Relaxed surfaces of ZnTeO4 (P21/c)

Miller indices refer to the conventional cell with roughly a = 5.6 Å, b = 4.7 Å, c = 5.6 Å, beta = 112.2°. A slab's termination, or an adsorbate's site, needn't be the most stable one. Unless it was free, the lattice is the bulk crystal's, which may come from another functional.

A (013) slab (56 O, 14 Te and 14 Zn atoms), relaxed in r2SCAN with the first 35 atoms held:
84
Lattice="5.6328 0 0 2.1912 15.0246 0 0 0 26.0896" pbc="T T F"
Zn 3.442 7.122 10.81
Zn 4.537 14.634 10.81
O 2.139 5.449 10.953
O 3.648 2.844 11.232
O 0.718 3.351 11.219
O 5.07 5.831 11.287
Te 5.162 1.824 11.611
Te 6.258 9.336 11.611
O 7.446 12.842 11.934
O 3.974 0.296 12.002
O 1.044 0.804 11.989
O 4.744 13.223 12.268
Zn 2.346 4.039 12.411
Zn 3.442 11.551 12.411
O 2.139 9.878 12.554
O 3.648 7.273 12.833
O 6.351 7.781 12.82
O 5.07 10.26 12.888
Te 5.162 6.253 13.212
Te 6.258 13.766 13.212
O 5.255 2.246 13.535
O 3.974 4.726 13.604
O 1.044 5.233 13.591
O 2.553 2.628 13.87
Zn 1.25 0.956 14.013
Zn 2.346 8.468 14.013
O 2.139 14.308 14.156
O 3.648 11.703 14.434
O 6.351 12.21 14.422
O 5.07 14.689 14.49
Te 4.067 3.17 14.813
Te 5.162 10.682 14.813
O 5.255 6.676 15.137
O 3.974 9.155 15.205
O 6.677 9.662 15.192
O 4.023 14.38 7.204
O 4.844 0.281 7.323
Zn 5.753 13.78 7.782
O 5.611 8.925 7.954
O 2.646 9.585 8.047
O 7.084 12.284 8.07
Te 0.697 0.233 8.388
Te 1.546 8.176 8.507
Zn 3.327 5.283 8.57
O 3.147 7.099 8.604
O 1.91 3.99 8.731
O 6.163 6.444 8.783
O 4.789 4.182 8.986
Zn 4.198 9.915 9.172
O 2.133 1.075 9.252
Zn 3.325 2.588 9.329
O 5.096 1.384 9.679
O 5.816 13.599 9.777
O 2.89 13.95 9.753
Te 6.286 4.872 9.942
Te 7.258 12.378 9.923
O 3.193 11.373 10.292
O 1.804 8.359 10.403
O 6.098 10.832 10.354
O 4.752 8.717 10.665
O 2.511 7.155 15.549
Zn 1.245 5.577 15.632
Zn 2.255 12.945 15.641
O 5.546 3.774 15.768
O 4.161 1.623 16.044
O 2.866 4.108 16.01
O 1.431 1.039 16.123
Te 3 0.134 16.334
Te 4.044 7.634 16.595
O 5.256 11.119 16.771
O 3.848 13.615 16.924
Zn 1.423 9.132 17.029
O 6.494 14.088 16.995
O 2.291 11.513 17.166
O 5.618 8.034 17.436
O 4.004 6.005 17.65
Zn 5.864 3.521 17.704
O 1.321 5.378 17.676
O 3.088 8.76 17.75
Te 3.94 11.939 17.824
Te 2.91 4.415 17.921
O 1.901 2.91 18.373
O 4.355 3.7 18.802
O 4.412 11.963 19.525
